Relaxed surfaces of Ni18SiSb17 (P-62m)

Miller indices refer to the conventional cell with roughly a = 6.8 Å, c = 15.3 Å. A slab's termination, or an adsorbate's site, needn't be the most stable one. Unless it was free, the lattice is the bulk crystal's, which may come from another functional.

A (10-13) slab with S added as an adsorbate (54 Ni, 1 S, 51 Sb and 3 Si atoms), relaxed in RPBE with the first 56 atoms held:
109
Lattice="6.8944 0 0 3.4472 23.7453 0 0 0 25.9259" pbc="T T F"
Sb 3.542 3.476 6.231
Sb 6.984 11.478 6.206
Sb 3.599 19.503 6.313
Sb 8.301 23.73 6.354
Sb 1.373 7.861 6.518
Ni 5.583 13.53 6.744
Ni 2.141 5.5 6.794
Sb 4.609 15.932 6.826
Ni 8.802 21.38 6.961
Ni 5.635 2.34 7.238
Ni 2.188 10.311 7.195
Ni 5.705 18.347 7.272
Sb 3.337 12.595 7.416
Sb 6.779 4.613 7.48
Ni 3.377 1.383 7.837
Ni 6.814 9.39 7.799
Si 6.932 20.28 7.752
Ni 6.484 22.537 7.763
Ni 5.869 7.026 7.914
Ni 2.396 15.018 7.911
Sb 4.393 9.347 7.995
Sb 8.056 17.295 7.961
Sb 0.965 1.486 8.098
Ni 5.711 11.683 8.548
Ni 9.145 19.541 8.547
Ni 2.304 3.73 8.6
Sb 6.932 14.127 8.738
Sb 3.599 22.052 8.706
Sb 3.504 6.172 8.762
Ni 2.251 8.455 9.183
Ni 5.733 16.442 9.184
Ni 5.802 0.628 9.335
Sb 4.584 2.904 9.525
Sb 8.046 10.846 9.494
Sb 4.584 18.788 9.464
Ni 5.819 21.056 9.697
Ni 2.301 13.204 9.81
Ni 5.737 5.272 9.857
Sb 3.447 15.561 10.14
Sb 6.894 23.47 10.148
Sb 6.894 7.633 10.155
Ni 9.208 17.932 10.447
Ni 2.152 2.042 10.516
Ni 5.74 9.986 10.482
Sb 1.155 4.414 10.839
Sb 4.595 12.346 10.8
Sb 8.05 20.298 10.777
Ni 2.29 6.753 11.145
Ni 5.748 14.712 11.123
Ni 9.266 22.748 11.17
Sb 6.894 17.088 11.417
Si 6.894 1.225 11.454
Sb 3.447 9.109 11.491
Ni 5.819 3.448 11.739
Ni 2.301 11.484 11.786
Ni 5.737 19.444 11.763
Sb 4.616 5.911 12.106
Sb 8.04 13.872 12.104
Sb 4.583 21.773 12.099
Ni 2.114 0.412 12.397
Ni 9.147 16.26 12.445
Ni 5.753 8.28 12.471
Sb 3.458 2.684 12.765
Sb 6.89 10.644 12.803
Sb 3.449 18.577 12.779
Ni 5.803 13.068 13.115
Ni 9.227 20.974 13.091
Ni 2.415 5.144 13.192
Sb 4.573 15.379 13.388
Sb 7.991 23.26 13.37
Sb 1.126 7.437 13.486
Ni 5.803 1.769 13.571
Ni 5.727 17.734 13.705
Ni 2.285 9.804 13.778
Sb 6.971 4.099 13.961
Sb 3.484 12.162 14.047
Sb 6.926 20.052 14.041
Ni 2.31 14.511 14.338
Ni 5.761 22.412 14.327
Ni 5.63 6.519 14.407
Sb 1.08 0.927 14.786
Sb 4.498 8.853 14.842
Sb 7.991 16.81 14.818
Ni 2.415 3.425 15.029
Ni 5.745 11.374 15.003
Ni 9.199 19.256 14.996
Si 3.73 5.406 15.308
Ni 5.635 0.076 15.579
Sb 6.885 13.658 15.598
Ni 5.664 15.94 15.605
Sb 3.431 21.543 15.575
Ni 1.326 5.686 15.699
Ni 2.067 8.154 15.775
Sb 4.697 2.47 16.082
Ni 5.849 4.713 16.149
Sb 4.713 18.342 16.118
Sb 8.157 10.542 16.154
Ni 2.459 12.788 16.278
Ni 5.867 20.652 16.254
Sb 3.473 15.11 16.706
Sb 6.909 22.955 16.718
Ni 2.421 1.574 16.77
Ni 5.911 9.58 16.765
Ni 9.322 17.461 16.814
Sb 6.449 7.131 16.924
S 2.893 6.566 17.063
Sb 0.977 3.566 17.302
Sb 4.55 11.679 17.293
Sb 7.934 19.532 17.277

A (10-13) slab with S added as an adsorbate (54 Ni, 1 S, 51 Sb and 3 Si atoms), relaxed in RPBE with the first 55 atoms held:
109
Lattice="6.8944 0 0 3.4472 23.7453 0 0 0 25.9259" pbc="T T F"
Sb 1.015 3.662 6.127
Sb 4.5 11.599 6.13
Sb 7.95 19.525 6.165
Sb 6.739 7.142 6.469
Ni 2.414 1.587 6.64
Ni 5.902 9.537 6.614
Ni 9.335 17.438 6.615
Sb 3.465 15.064 6.719
Sb 6.913 22.969 6.729
Ni 5.772 4.789 7.246
Ni 2.43 12.726 7.151
Ni 5.873 20.647 7.177
Sb 4.72 2.478 7.305
Sb 8.195 10.394 7.264
Sb 4.727 18.323 7.304
Ni 5.664 0.087 7.829
Ni 1.408 5.651 7.766
Ni 2.215 7.983 7.755
Sb 6.882 13.595 7.844
Ni 5.682 15.9 7.798
Sb 3.441 21.539 7.892
Si 3.657 5.566 8.141
Ni 2.463 3.424 8.385
Ni 5.75 11.311 8.417
Ni 9.218 19.237 8.44
Sb 1.109 0.942 8.646
Sb 4.532 8.844 8.57
Sb 8.012 16.779 8.609
Ni 5.667 6.545 8.995
Ni 2.313 14.477 9.083
Ni 5.782 22.411 9.116
Sb 6.936 4.119 9.419
Sb 3.472 12.115 9.365
Sb 6.926 20.038 9.384
Ni 2.29 9.776 9.649
Ni 5.748 17.708 9.697
Ni 5.819 1.814 9.81
Sb 1.137 7.408 9.981
Sb 4.599 15.35 10.012
Sb 8.031 23.292 10.043
Ni 2.371 5.141 10.214
Ni 5.748 12.993 10.327
Ni 9.185 20.924 10.375
Sb 3.447 2.727 10.665
Sb 6.894 10.635 10.658
Sb 3.447 18.564 10.673
Ni 2.152 0.409 11.033
Ni 5.761 8.264 10.965
Ni 9.187 16.21 11
Sb 4.602 5.899 11.295
Sb 8.042 13.85 11.317
Sb 4.602 21.783 11.356
Ni 2.301 11.484 11.64
Ni 5.819 3.448 11.687
Ni 5.737 19.444 11.663
Si 6.886 1.178 11.948
Sb 3.465 9.102 11.98
Sb 6.881 17.056 11.994
Ni 2.318 6.728 12.302
Ni 5.704 14.702 12.262
Ni 9.266 22.686 12.281
Sb 1.161 4.404 12.641
Sb 4.621 12.321 12.684
Sb 8.062 20.284 12.68
Ni 2.014 1.966 12.981
Ni 5.716 9.947 13.01
Ni 9.122 17.861 12.97
Sb 6.936 7.616 13.27
Sb 6.915 23.483 13.317
Sb 3.425 15.59 13.427
Ni 5.759 5.282 13.556
Ni 2.385 13.241 13.629
Ni 5.771 21.096 13.61
Sb 4.591 2.976 13.874
Sb 8.121 10.942 13.88
Sb 4.535 18.786 13.906
Ni 5.83 0.688 14.025
Ni 2.334 8.491 14.26
Ni 5.739 16.421 14.26
Sb 6.906 14.082 14.471
Sb 3.535 6.191 14.686
Sb 3.605 22.093 14.73
Ni 2.312 3.715 14.841
Ni 9.127 19.503 14.886
Ni 5.864 11.685 14.966
Ni 6.937 9.295 15.345
Sb 0.953 1.452 15.421
Sb 7.986 17.287 15.425
Ni 3.382 1.38 15.518
Ni 5.909 6.998 15.544
Sb 4.488 9.343 15.492
Si 6.888 20.275 15.594
Ni 6.397 22.513 15.647
Ni 2.18 14.895 15.745
Sb 6.78 4.591 15.953
Sb 3.525 12.601 15.96
Ni 5.642 18.359 16.107
Ni 5.61 2.333 16.178
Ni 2.243 10.379 16.2
Ni 8.75 21.382 16.412
Ni 2.128 5.524 16.616
Sb 4.516 15.95 16.566
Ni 5.765 13.68 16.686
Sb 1.393 7.908 16.888
Sb 3.598 19.559 17.095
Sb 8.227 23.715 17.056
Sb 3.527 3.484 17.187
Sb 7.166 11.553 17.363
S 7.795 14.135 17.507

A (10-13) slab (54 Ni, 51 Sb and 3 Si atoms), relaxed in RPBE with the first 56 atoms held:
108
Lattice="6.8944 0 0 3.4472 23.7453 0 0 0 25.9259" pbc="T T F"
Sb 3.542 3.476 6.231
Sb 6.984 11.478 6.206
Sb 3.599 19.503 6.313
Sb 8.301 23.73 6.354
Sb 1.373 7.861 6.518
Ni 5.583 13.53 6.744
Ni 2.141 5.5 6.794
Sb 4.609 15.932 6.826
Ni 8.802 21.38 6.961
Ni 5.635 2.34 7.238
Ni 2.188 10.311 7.195
Ni 5.705 18.347 7.272
Sb 3.337 12.595 7.416
Sb 6.779 4.613 7.48
Ni 3.377 1.383 7.837
Ni 6.814 9.39 7.799
Si 6.932 20.28 7.752
Ni 6.484 22.537 7.763
Ni 5.869 7.026 7.914
Ni 2.396 15.018 7.911
Sb 4.393 9.347 7.995
Sb 8.056 17.295 7.961
Sb 0.965 1.486 8.098
Ni 5.711 11.683 8.548
Ni 9.145 19.541 8.547
Ni 2.304 3.73 8.6
Sb 6.932 14.127 8.738
Sb 3.599 22.052 8.706
Sb 3.504 6.172 8.762
Ni 2.251 8.455 9.183
Ni 5.733 16.442 9.184
Ni 5.802 0.628 9.335
Sb 4.584 2.904 9.525
Sb 8.046 10.846 9.494
Sb 4.584 18.788 9.464
Ni 5.819 21.056 9.697
Ni 2.301 13.204 9.81
Ni 5.737 5.272 9.857
Sb 3.447 15.561 10.14
Sb 6.894 23.47 10.148
Sb 6.894 7.633 10.155
Ni 9.208 17.932 10.447
Ni 2.152 2.042 10.516
Ni 5.74 9.986 10.482
Sb 1.155 4.414 10.839
Sb 4.595 12.346 10.8
Sb 8.05 20.298 10.777
Ni 2.29 6.753 11.145
Ni 5.748 14.712 11.123
Ni 9.266 22.748 11.17
Sb 6.894 17.088 11.417
Si 6.894 1.225 11.454
Sb 3.447 9.109 11.491
Ni 5.819 3.448 11.739
Ni 2.301 11.484 11.786
Ni 5.737 19.444 11.763
Sb 8.037 13.868 12.106
Sb 4.582 21.769 12.105
Sb 4.62 5.903 12.155
Ni 2.105 0.41 12.4
Ni 9.144 16.256 12.445
Ni 5.727 8.287 12.488
Sb 3.472 2.664 12.759
Sb 6.891 10.641 12.811
Sb 3.449 18.573 12.78
Ni 2.392 5.1 13.133
Ni 5.8 13.058 13.118
Ni 9.224 20.972 13.092
Sb 4.57 15.375 13.389
Sb 8.001 23.267 13.375
Sb 1.132 7.43 13.463
Ni 5.828 1.764 13.573
Ni 2.296 9.818 13.747
Ni 5.727 17.734 13.708
Sb 6.963 4.093 13.992
Sb 3.487 12.156 14.05
Sb 6.928 20.05 14.045
Ni 2.308 14.501 14.341
Ni 5.769 22.416 14.328
Ni 5.678 6.56 14.446
Sb 1.093 0.934 14.804
Sb 7.987 16.8 14.818
Sb 4.476 8.831 14.888
Ni 2.461 3.405 15.002
Ni 5.734 11.348 15.016
Ni 9.203 19.253 14.998
Si 3.704 5.469 15.212
Ni 5.639 0.089 15.588
Ni 1.467 5.683 15.601
Sb 6.88 13.638 15.588
Ni 5.661 15.927 15.608
Sb 3.43 21.547 15.57
Ni 2.084 8.094 15.706
Sb 4.722 2.49 16.111
Sb 8.16 10.487 16.133
Sb 4.714 18.335 16.121
Ni 5.819 4.778 16.16
Ni 2.443 12.761 16.275
Ni 5.866 20.655 16.256
Sb 3.467 15.091 16.709
Sb 6.905 22.972 16.716
Ni 2.426 1.6 16.785
Ni 5.914 9.531 16.787
Ni 9.321 17.451 16.81
Sb 6.759 7.123 16.966
Sb 1.068 3.706 17.279
Sb 4.501 11.598 17.297
Sb 7.935 19.529 17.276

A (11-20) slab (54 Ni, 51 Sb and 3 Si atoms), relaxed in RPBE with the first 36 atoms held:
108
Lattice="11.9414 0 0 0 15.5883 0 0 0 23.485" pbc="T T F"
Sb 2.001 2.557 10.606
Sb 5.971 2.557 10.587
Sb 9.94 2.557 10.606
Sb 1.988 7.794 10.598
Sb 5.971 7.794 10.602
Sb 9.953 7.794 10.598
Sb 2.001 13.031 10.606
Sb 5.971 13.031 10.587
Sb 9.94 13.031 10.606
Ni 0 1.244 11.602
Ni 0 14.344 11.602
Ni 3.967 3.861 11.741
Ni 7.975 3.861 11.741
Ni 0 6.484 11.743
Ni 0 9.104 11.743
Ni 3.967 11.727 11.741
Ni 7.975 11.727 11.741
Ni 4.107 1.244 11.822
Ni 7.834 1.244 11.822
Ni 0 3.861 11.765
Ni 3.985 6.484 11.752
Ni 7.956 6.484 11.752
Ni 3.985 9.104 11.752
Ni 7.956 9.104 11.752
Ni 0 11.727 11.765
Ni 4.107 14.344 11.822
Ni 7.834 14.344 11.822
Sb 1.99 0 12.898
Si 5.971 0 12.898
Sb 9.951 0 12.898
Sb 5.971 5.147 12.898
Sb 1.99 5.186 12.898
Sb 9.951 5.186 12.898
Sb 1.99 10.402 12.898
Sb 5.971 10.441 12.898
Sb 9.951 10.402 12.898
Sb 0 2.546 7.222
Sb 3.943 2.528 7.248
Sb 7.999 2.528 7.248
Sb 0 7.794 7.227
Sb 3.974 7.794 7.225
Sb 7.968 7.794 7.225
Sb 0 13.043 7.222
Sb 3.943 13.06 7.248
Sb 7.999 13.06 7.248
Ni 5.971 1.317 8.337
Ni 5.971 14.271 8.337
Ni 2 3.822 8.362
Ni 5.971 3.845 8.354
Ni 9.941 3.822 8.362
Ni 1.982 6.514 8.367
Ni 5.971 6.525 8.357
Ni 9.959 6.514 8.367
Ni 1.982 9.074 8.367
Ni 5.971 9.063 8.357
Ni 9.959 9.074 8.367
Ni 5.971 11.743 8.354
Ni 2 11.767 8.362
Ni 9.941 11.767 8.362
Ni 1.852 1.253 8.455
Ni 10.089 1.253 8.455
Ni 1.852 14.335 8.455
Ni 10.089 14.335 8.455
Si 0 0 9.328
Sb 0 5.15 9.338
Sb 3.98 5.182 9.324
Sb 7.961 5.182 9.324
Sb 0 10.439 9.338
Sb 3.98 10.407 9.324
Sb 7.961 10.407 9.324
Sb 3.968 0 9.353
Sb 7.973 0 9.353
Sb 0 2.625 14.142
Sb 0 12.963 14.142
Sb 3.96 2.575 14.165
Sb 7.981 2.575 14.165
Sb 0 7.794 14.173
Sb 3.986 7.794 14.165
Sb 7.956 7.794 14.165
Sb 3.96 13.014 14.165
Sb 7.981 13.014 14.165
Ni 5.971 1.218 14.92
Ni 5.971 14.37 14.92
Ni 2 3.921 15.149
Ni 5.971 3.9 15.134
Ni 9.941 3.921 15.149
Ni 5.971 6.446 15.124
Ni 1.991 6.46 15.143
Ni 9.95 6.46 15.143
Ni 1.991 9.129 15.143
Ni 5.971 9.143 15.124
Ni 9.95 9.129 15.143
Ni 2 11.667 15.149
Ni 5.971 11.688 15.134
Ni 9.941 11.667 15.149
Ni 1.911 1.239 15.159
Ni 10.03 1.239 15.159
Ni 1.911 14.349 15.159
Ni 10.03 14.349 15.159
Si 0 0 15.727
Sb 4.005 0 16.222
Sb 7.937 0 16.222
Sb 0 5.173 16.287
Sb 3.986 5.186 16.278
Sb 7.956 5.186 16.278
Sb 0 10.415 16.287
Sb 3.986 10.402 16.278
Sb 7.956 10.402 16.278

A (11-20) slab (54 Ni, 51 Sb and 3 Si atoms), relaxed in RPBE with the first 63 atoms held:
108
Lattice="11.9414 0 0 0 15.5883 0 0 0 23.485" pbc="T T F"
Sb 0 2.546 5.972
Sb 3.943 2.528 5.998
Sb 7.999 2.528 5.998
Sb 0 7.794 5.977
Sb 3.974 7.794 5.975
Sb 7.968 7.794 5.975
Sb 0 13.043 5.972
Sb 3.943 13.06 5.998
Sb 7.999 13.06 5.998
Ni 5.971 1.317 7.087
Ni 2 3.822 7.112
Ni 5.971 3.845 7.104
Ni 9.941 3.822 7.112
Ni 1.982 6.514 7.117
Ni 5.971 6.525 7.107
Ni 9.959 6.514 7.117
Ni 1.982 9.074 7.117
Ni 5.971 9.063 7.107
Ni 9.959 9.074 7.117
Ni 5.971 11.743 7.104
Ni 2 11.767 7.112
Ni 9.941 11.767 7.112
Ni 5.971 14.271 7.087
Ni 1.852 1.253 7.205
Ni 10.089 1.253 7.205
Ni 1.852 14.335 7.205
Ni 10.089 14.335 7.205
Si 0 0 8.078
Sb 3.968 0 8.103
Sb 7.973 0 8.103
Sb 0 5.15 8.088
Sb 3.98 5.182 8.074
Sb 7.961 5.182 8.074
Sb 0 10.439 8.088
Sb 3.98 10.407 8.074
Sb 7.961 10.407 8.074
Sb 5.971 2.557 9.337
Sb 1.988 7.794 9.348
Sb 9.953 7.794 9.348
Sb 5.971 13.031 9.337
Sb 2.001 2.557 9.356
Sb 9.94 2.557 9.356
Sb 5.971 7.794 9.352
Sb 2.001 13.031 9.356
Sb 9.94 13.031 9.356
Ni 0 1.244 10.352
Ni 0 14.344 10.352
Ni 0 3.861 10.515
Ni 3.967 3.861 10.491
Ni 7.975 3.861 10.491
Ni 0 6.484 10.493
Ni 3.985 6.484 10.502
Ni 7.956 6.484 10.502
Ni 0 9.104 10.493
Ni 3.985 9.104 10.502
Ni 7.956 9.104 10.502
Ni 0 11.727 10.515
Ni 3.967 11.727 10.491
Ni 7.975 11.727 10.491
Ni 4.107 1.244 10.572
Ni 7.834 1.244 10.572
Ni 4.107 14.344 10.572
Ni 7.834 14.344 10.572
Sb 1.996 0 11.526
Si 5.971 0 11.503
Sb 9.945 0 11.526
Sb 1.992 5.195 11.572
Sb 5.971 5.169 11.552
Sb 9.95 5.195 11.572
Sb 1.992 10.393 11.572
Sb 5.971 10.419 11.552
Sb 9.95 10.393 11.572
Sb 0 2.628 12.86
Sb 3.956 2.59 12.888
Sb 7.986 2.59 12.888
Sb 0 7.794 12.902
Sb 3.983 7.794 12.895
Sb 7.958 7.794 12.895
Sb 0 12.961 12.86
Sb 3.956 12.999 12.888
Sb 7.986 12.999 12.888
Ni 5.971 1.213 13.556
Ni 5.971 14.375 13.556
Ni 1.918 1.232 13.821
Ni 10.024 1.232 13.821
Ni 1.995 3.931 13.842
Ni 5.971 3.914 13.808
Ni 9.947 3.931 13.842
Ni 5.971 6.441 13.814
Ni 1.991 6.455 13.842
Ni 9.95 6.455 13.842
Ni 1.991 9.133 13.842
Ni 5.971 9.147 13.814
Ni 9.95 9.133 13.842
Ni 1.995 11.658 13.842
Ni 5.971 11.674 13.808
Ni 9.947 11.658 13.842
Ni 1.918 14.356 13.821
Ni 10.024 14.356 13.821
Si 0 0 14.385
Sb 4.018 0 14.89
Sb 7.923 0 14.89
Sb 0 5.178 14.995
Sb 3.988 5.184 14.979
Sb 7.953 5.184 14.979
Sb 0 10.41 14.995
Sb 3.988 10.404 14.979
Sb 7.953 10.404 14.979

A (11-20) slab (54 Ni, 51 Sb and 3 Si atoms), relaxed in RPBE with the first 61 atoms held:
108
Lattice="11.9414 0 0 0 15.5883 0 0 0 23.485" pbc="T T F"
Sb 0 5.173 5.948
Sb 0 10.415 5.948
Sb 4.005 0 6.013
Sb 7.937 0 6.013
Sb 3.986 5.186 5.957
Sb 7.956 5.186 5.957
Sb 3.986 10.402 5.957
Sb 7.956 10.402 5.957
Si 0 0 6.508
Ni 1.911 1.239 7.076
Ni 10.03 1.239 7.076
Ni 2 3.921 7.086
Ni 5.971 3.9 7.101
Ni 9.941 3.921 7.086
Ni 5.971 6.446 7.111
Ni 1.991 6.46 7.092
Ni 9.95 6.46 7.092
Ni 1.991 9.129 7.092
Ni 5.971 9.143 7.111
Ni 9.95 9.129 7.092
Ni 2 11.667 7.086
Ni 5.971 11.688 7.101
Ni 9.941 11.667 7.086
Ni 1.911 14.349 7.076
Ni 10.03 14.349 7.076
Ni 5.971 1.218 7.315
Ni 5.971 14.37 7.315
Sb 0 2.625 8.093
Sb 3.96 2.575 8.07
Sb 7.981 2.575 8.07
Sb 0 7.794 8.062
Sb 3.986 7.794 8.07
Sb 7.956 7.794 8.07
Sb 0 12.963 8.093
Sb 3.96 13.014 8.07
Sb 7.981 13.014 8.07
Sb 1.99 0 9.337
Si 5.971 0 9.337
Sb 9.951 0 9.337
Sb 5.971 5.147 9.337
Sb 1.99 5.186 9.337
Sb 9.951 5.186 9.337
Sb 1.99 10.402 9.337
Sb 5.971 10.441 9.337
Sb 9.951 10.402 9.337
Ni 4.107 1.244 10.413
Ni 7.834 1.244 10.413
Ni 4.107 14.344 10.413
Ni 7.834 14.344 10.413
Ni 0 3.861 10.47
Ni 3.967 3.861 10.494
Ni 7.975 3.861 10.494
Ni 0 6.484 10.492
Ni 3.985 6.484 10.483
Ni 7.956 6.484 10.483
Ni 0 9.104 10.492
Ni 3.985 9.104 10.483
Ni 7.956 9.104 10.483
Ni 0 11.727 10.47
Ni 3.967 11.727 10.494
Ni 7.975 11.727 10.494
Ni 0 1.23 10.659
Ni 0 14.358 10.659
Sb 2.003 2.573 11.534
Sb 9.938 2.573 11.534
Sb 2.003 13.016 11.534
Sb 9.938 13.016 11.534
Sb 5.971 2.587 11.56
Sb 1.989 7.794 11.553
Sb 5.971 7.794 11.551
Sb 9.952 7.794 11.553
Sb 5.971 13.001 11.56
Sb 3.972 0 12.841
Sb 7.97 0 12.841
Si 0 0 12.884
Sb 0 5.149 12.876
Sb 3.98 5.184 12.889
Sb 7.961 5.184 12.889
Sb 0 10.439 12.876
Sb 3.98 10.404 12.889
Sb 7.961 10.404 12.889
Ni 1.858 1.257 13.702
Ni 10.084 1.257 13.702
Ni 1.858 14.331 13.702
Ni 10.084 14.331 13.702
Ni 5.971 1.326 13.824
Ni 2.003 3.813 13.812
Ni 5.971 3.842 13.829
Ni 9.939 3.813 13.812
Ni 1.981 6.522 13.809
Ni 5.971 6.533 13.821
Ni 9.96 6.522 13.809
Ni 1.981 9.067 13.809
Ni 5.971 9.056 13.821
Ni 9.96 9.067 13.809
Ni 5.971 11.747 13.829
Ni 2.003 11.776 13.812
Ni 9.939 11.776 13.812
Ni 5.971 14.263 13.824
Sb 0 2.535 14.948
Sb 3.943 2.521 14.93
Sb 7.999 2.521 14.93
Sb 0 13.053 14.948
Sb 3.943 13.067 14.93
Sb 7.999 13.067 14.93
Sb 0 7.794 14.957
Sb 3.973 7.794 14.961
Sb 7.969 7.794 14.961

A (11-20) slab with H added as an adsorbate (1 H, 54 Ni, 51 Sb and 3 Si atoms), relaxed in RPBE with the first 61 atoms held:
109
Lattice="11.9414 0 0 0 15.5883 0 0 0 23.485" pbc="T T F"
Sb 0 5.173 5.948
Sb 0 10.415 5.948
Sb 4.005 0 6.013
Sb 7.937 0 6.013
Sb 3.986 5.186 5.957
Sb 7.956 5.186 5.957
Sb 3.986 10.402 5.957
Sb 7.956 10.402 5.957
Si 0 0 6.508
Ni 1.911 1.239 7.076
Ni 10.03 1.239 7.076
Ni 2 3.921 7.086
Ni 5.971 3.9 7.101
Ni 9.941 3.921 7.086
Ni 5.971 6.446 7.111
Ni 1.991 6.46 7.092
Ni 9.95 6.46 7.092
Ni 1.991 9.129 7.092
Ni 5.971 9.143 7.111
Ni 9.95 9.129 7.092
Ni 2 11.667 7.086
Ni 5.971 11.688 7.101
Ni 9.941 11.667 7.086
Ni 1.911 14.349 7.076
Ni 10.03 14.349 7.076
Ni 5.971 1.218 7.315
Ni 5.971 14.37 7.315
Sb 0 2.625 8.093
Sb 3.96 2.575 8.07
Sb 7.981 2.575 8.07
Sb 0 7.794 8.062
Sb 3.986 7.794 8.07
Sb 7.956 7.794 8.07
Sb 0 12.963 8.093
Sb 3.96 13.014 8.07
Sb 7.981 13.014 8.07
Sb 1.99 0 9.337
Si 5.971 0 9.337
Sb 9.951 0 9.337
Sb 5.971 5.147 9.337
Sb 1.99 5.186 9.337
Sb 9.951 5.186 9.337
Sb 1.99 10.402 9.337
Sb 5.971 10.441 9.337
Sb 9.951 10.402 9.337
Ni 4.107 1.244 10.413
Ni 7.834 1.244 10.413
Ni 4.107 14.344 10.413
Ni 7.834 14.344 10.413
Ni 0 3.861 10.47
Ni 3.967 3.861 10.494
Ni 7.975 3.861 10.494
Ni 0 6.484 10.492
Ni 3.985 6.484 10.483
Ni 7.956 6.484 10.483
Ni 0 9.104 10.492
Ni 3.985 9.104 10.483
Ni 7.956 9.104 10.483
Ni 0 11.727 10.47
Ni 3.967 11.727 10.494
Ni 7.975 11.727 10.494
Ni 0 14.345 10.628
Ni 0 1.223 10.672
Sb 2.005 2.577 11.53
Sb 9.936 2.577 11.53
Sb 1.991 7.791 11.549
Sb 9.951 7.791 11.549
Sb 2.005 13.019 11.528
Sb 9.936 13.019 11.528
Sb 5.971 2.609 11.577
Sb 5.971 7.766 11.573
Sb 5.971 13.005 11.561
Sb 3.976 0.011 12.84
Sb 7.965 0.011 12.84
Sb 3.957 5.183 12.836
Sb 7.984 5.183 12.836
Sb 0 5.148 12.883
Sb 3.986 10.397 12.89
Sb 7.955 10.397 12.89
Sb 0 10.452 12.864
Si 0 15.55 12.864
Ni 1.836 1.25 13.684
Ni 10.106 1.25 13.684
Ni 1.871 14.326 13.697
Ni 10.07 14.326 13.697
Ni 5.971 1.36 13.825
Ni 2.014 3.808 13.809
Ni 9.928 3.808 13.809
Ni 1.994 6.525 13.805
Ni 9.948 6.525 13.805
Ni 5.971 9.018 13.823
Ni 1.97 9.076 13.793
Ni 9.972 9.076 13.793
Ni 5.971 11.743 13.823
Ni 2.005 11.775 13.802
Ni 9.936 11.775 13.802
Ni 5.971 14.268 13.817
Ni 5.971 3.894 13.925
Ni 5.971 6.471 13.927
Sb 0 2.547 14.949
Sb 3.918 2.497 14.941
Sb 8.024 2.497 14.941
H 5.971 5.18 14.945
Sb 0 13.065 14.936
Sb 3.946 13.063 14.925
Sb 7.996 13.063 14.925
Sb 0 7.789 14.951
Sb 3.945 7.822 14.971
Sb 7.996 7.822 14.971

A (11-20) slab with H added as an adsorbate (1 H, 54 Ni, 51 Sb and 3 Si atoms), relaxed in RPBE with the first 63 atoms held:
109
Lattice="11.9414 0 0 0 15.5883 0 0 0 23.485" pbc="T T F"
Sb 0 2.546 5.972
Sb 3.943 2.528 5.998
Sb 7.999 2.528 5.998
Sb 0 7.794 5.977
Sb 3.974 7.794 5.975
Sb 7.968 7.794 5.975
Sb 0 13.043 5.972
Sb 3.943 13.06 5.998
Sb 7.999 13.06 5.998
Ni 5.971 1.317 7.087
Ni 2 3.822 7.112
Ni 5.971 3.845 7.104
Ni 9.941 3.822 7.112
Ni 1.982 6.514 7.117
Ni 5.971 6.525 7.107
Ni 9.959 6.514 7.117
Ni 1.982 9.074 7.117
Ni 5.971 9.063 7.107
Ni 9.959 9.074 7.117
Ni 5.971 11.743 7.104
Ni 2 11.767 7.112
Ni 9.941 11.767 7.112
Ni 5.971 14.271 7.087
Ni 1.852 1.253 7.205
Ni 10.089 1.253 7.205
Ni 1.852 14.335 7.205
Ni 10.089 14.335 7.205
Si 0 0 8.078
Sb 3.968 0 8.103
Sb 7.973 0 8.103
Sb 0 5.15 8.088
Sb 3.98 5.182 8.074
Sb 7.961 5.182 8.074
Sb 0 10.439 8.088
Sb 3.98 10.407 8.074
Sb 7.961 10.407 8.074
Sb 5.971 2.557 9.337
Sb 1.988 7.794 9.348
Sb 9.953 7.794 9.348
Sb 5.971 13.031 9.337
Sb 2.001 2.557 9.356
Sb 9.94 2.557 9.356
Sb 5.971 7.794 9.352
Sb 2.001 13.031 9.356
Sb 9.94 13.031 9.356
Ni 0 1.244 10.352
Ni 0 14.344 10.352
Ni 0 3.861 10.515
Ni 3.967 3.861 10.491
Ni 7.975 3.861 10.491
Ni 0 6.484 10.493
Ni 3.985 6.484 10.502
Ni 7.956 6.484 10.502
Ni 0 9.104 10.493
Ni 3.985 9.104 10.502
Ni 7.956 9.104 10.502
Ni 0 11.727 10.515
Ni 3.967 11.727 10.491
Ni 7.975 11.727 10.491
Ni 4.107 1.244 10.572
Ni 7.834 1.244 10.572
Ni 4.107 14.344 10.572
Ni 7.834 14.344 10.572
Sb 1.996 0 11.523
Si 5.972 0 11.502
Sb 9.945 0 11.529
Sb 5.973 5.171 11.549
Sb 5.973 10.417 11.549
Sb 1.99 5.197 11.569
Sb 9.95 5.221 11.593
Sb 1.99 10.391 11.569
Sb 9.95 10.367 11.593
Sb 0.022 7.794 12.848
Sb 7.939 7.794 12.845
Sb 3.958 2.575 12.877
Sb 7.997 2.596 12.889
Sb 11.937 2.631 12.861
Sb 3.984 7.794 12.902
Sb 3.958 13.013 12.877
Sb 7.996 12.992 12.889
Sb 11.937 12.957 12.86
Ni 5.98 14.373 13.55
Ni 5.98 1.215 13.55
Ni 1.916 1.232 13.816
Ni 10.025 1.234 13.822
Ni 2.008 3.923 13.828
Ni 5.961 3.906 13.794
Ni 9.951 3.967 13.846
Ni 5.984 6.439 13.811
Ni 1.979 6.453 13.84
Ni 1.979 9.135 13.84
Ni 5.984 9.149 13.811
Ni 9.951 11.621 13.845
Ni 2.008 11.665 13.829
Ni 5.961 11.682 13.795
Ni 1.916 14.356 13.816
Ni 10.026 14.354 13.822
Ni 9.953 6.508 13.949
Ni 9.954 9.08 13.949
Si 0.002 0 14.386
Sb 4.022 0 14.878
Sb 7.924 0 14.884
Sb 0.029 5.151 15.007
Sb 3.989 5.192 14.971
Sb 7.929 5.156 14.989
H 9.953 7.794 14.966
Sb 0.029 10.437 15.007
Sb 3.989 10.395 14.971
Sb 7.929 10.432 14.989
